Relaxed surfaces of TiHf2N3 (P-3m1)

Miller indices refer to the conventional cell with roughly a = 3.1 Å, c = 7.7 Å. A slab's termination, or an adsorbate's site, needn't be the most stable one. Unless it was free, the lattice is the bulk crystal's, which may come from another functional.

A (01-12) slab (10 Hf, 15 N and 5 Ti atoms), relaxed in r2SCAN:
30
Lattice="3.1511 0 0 0 9.3856 0 0 0 23.9616" pbc="T T F"
N 0 3.099 7.455
N 0 6.293 7.457
N 0 9.332 7.533
Hf 1.576 1.473 7.648
Hf 1.576 4.736 7.592
Ti 1.576 7.824 7.737
N 1.576 4.691 9.742
Hf 0 6.305 9.727
Ti 0 0.005 9.777
N 1.576 1.507 9.775
Hf 0 3.083 9.78
N 1.576 7.885 9.773
N 0 0.083 11.96
Ti 1.576 1.587 11.981
N 0 3.091 12.002
Hf 1.576 4.659 12.009
N 0 6.28 11.981
Hf 1.576 7.901 11.953
Hf 0 0.091 14.182
N 1.576 1.667 14.187
Ti 0 3.169 14.185
N 1.576 4.675 14.189
Hf 0 6.255 14.234
N 1.576 7.868 14.22
Ti 1.576 4.736 16.224
Hf 1.576 1.701 16.313
N 0 3.227 16.428
Hf 1.576 7.823 16.37
N 0 0.074 16.507
N 0 6.267 16.505

A (01-13) slab (24 Hf, 36 N and 12 Ti atoms), relaxed in r2SCAN:
72
Lattice="3.1511 0 0 0 22.3897 0 0 0 26.1677" pbc="T T F"
N 1.576 20.841 7.732
Ti 0 22.213 7.75
N 0 9.399 7.859
Hf 1.576 8.123 8.099
Hf 0 19.341 8.228
N 0 6.48 8.362
N 1.576 17.727 8.431
Hf 1.576 4.959 8.827
Hf 0 16.215 8.921
N 0 3.463 9.002
N 1.576 14.729 9.122
Ti 1.576 2.088 9.392
N 0 0.503 9.608
N 1.576 11.82 9.645
Ti 0 13.342 9.608
Hf 0 10.327 9.692
Hf 1.576 21.331 9.976
N 1.576 8.599 10.179
N 0 19.743 10.349
Hf 0 6.977 10.615
Hf 1.576 18.204 10.714
N 1.576 5.457 10.892
N 0 16.664 10.997
Ti 0 3.988 11.197
Ti 1.576 15.189 11.337
N 1.576 2.48 11.465
N 0 13.717 11.575
Hf 0 0.94 11.749
Hf 1.576 12.162 11.867
N 0 10.576 12.02
N 1.576 21.786 12.199
Hf 1.576 9.039 12.438
Hf 0 20.207 12.539
N 0 7.486 12.725
N 1.576 18.668 12.861
Ti 1.576 5.983 13.004
Ti 0 17.186 13.164
N 0 4.501 13.306
N 1.576 15.683 13.442
Hf 1.576 2.962 13.628
Hf 0 14.129 13.729
N 0 1.383 13.968
N 1.576 12.593 14.148
Hf 0 11.006 14.301
Hf 1.576 22.229 14.419
N 1.576 9.451 14.593
N 0 20.689 14.703
Ti 0 7.98 14.831
Ti 1.576 19.181 14.971
N 1.576 6.505 15.17
N 0 17.712 15.275
Hf 0 4.964 15.454
Hf 1.576 16.192 15.553
N 1.576 3.426 15.819
N 0 14.569 15.989
Hf 0 1.838 16.192
N 0 11.349 16.522
Hf 1.576 12.842 16.475
N 1.576 0.276 16.56
Ti 1.576 9.827 16.56
Ti 0 21.081 16.775
N 0 8.439 17.045
Hf 1.576 6.954 17.247
N 1.576 19.706 17.166
Hf 0 18.21 17.341
N 0 5.442 17.737
N 1.576 16.689 17.806
Hf 1.576 3.828 17.94
Hf 0 15.046 18.068
N 1.576 13.77 18.309
Ti 1.576 0.956 18.418
N 0 2.328 18.436

A (01-11) slab (20 Hf, 30 N and 10 Ti atoms), relaxed in r2SCAN:
60
Lattice="6.3022 0 0 -1.5755 8.1085 0 0 0 27.8487" pbc="T T F"
N 0 3.949 7.58
Hf 1.543 5.257 7.988
Hf 4.759 5.257 7.991
N -0.001 6.741 8.376
N 3.151 6.767 8.368
Ti 6.275 0 9.023
Ti 1.6 8.098 9.017
N 4.724 1.452 9.235
N 1.575 1.45 9.251
Hf 0.001 2.913 9.371
Hf 3.15 2.878 9.61
N 1.565 4.524 10.005
N 4.736 4.526 10.007
Hf 0.005 6.077 10.528
Hf 3.146 6.08 10.518
N 1.573 7.611 10.943
N 4.729 7.598 10.941
Ti 1.559 0.943 11.407
Ti 4.741 0.933 11.413
N 0 2.392 11.743
N 3.15 2.384 11.743
Hf 1.564 3.871 12.18
Hf 4.738 3.869 12.176
N -0.002 5.422 12.681
N 3.154 5.414 12.67
Hf 1.579 7.008 13.033
Hf 4.723 7.016 13.035
N 1.572 0.388 13.529
N 4.729 0.389 13.531
Ti 3.155 1.847 13.878
Ti -0.004 1.827 13.971
N 1.579 3.285 14.32
N 4.724 3.285 14.318
Hf -0.003 4.774 14.816
Hf 3.154 4.766 14.813
N 1.578 6.36 15.168
N 4.724 6.368 15.178
Hf 0.011 7.911 15.669
Hf 3.14 7.913 15.673
N 0.001 1.289 16.105
N 3.151 1.282 16.106
Ti 1.592 2.731 16.442
Ti 4.712 2.74 16.436
N 0.002 4.172 16.906
N 3.149 4.184 16.908
Hf 1.57 5.705 17.321
Hf 4.732 5.703 17.331
N 0.011 7.258 17.844
N 3.141 7.256 17.842
Hf 0.001 0.795 18.239
Hf 3.151 0.761 18.477
N 1.576 2.224 18.598
N 4.73 2.222 18.614
Ti -0.025 3.684 18.832
Ti 3.178 3.674 18.825
N 1.576 5.041 19.473
N 4.726 5.015 19.481
Hf 0.032 6.525 19.86
Hf 3.119 6.525 19.857
N 1.575 7.833 20.269
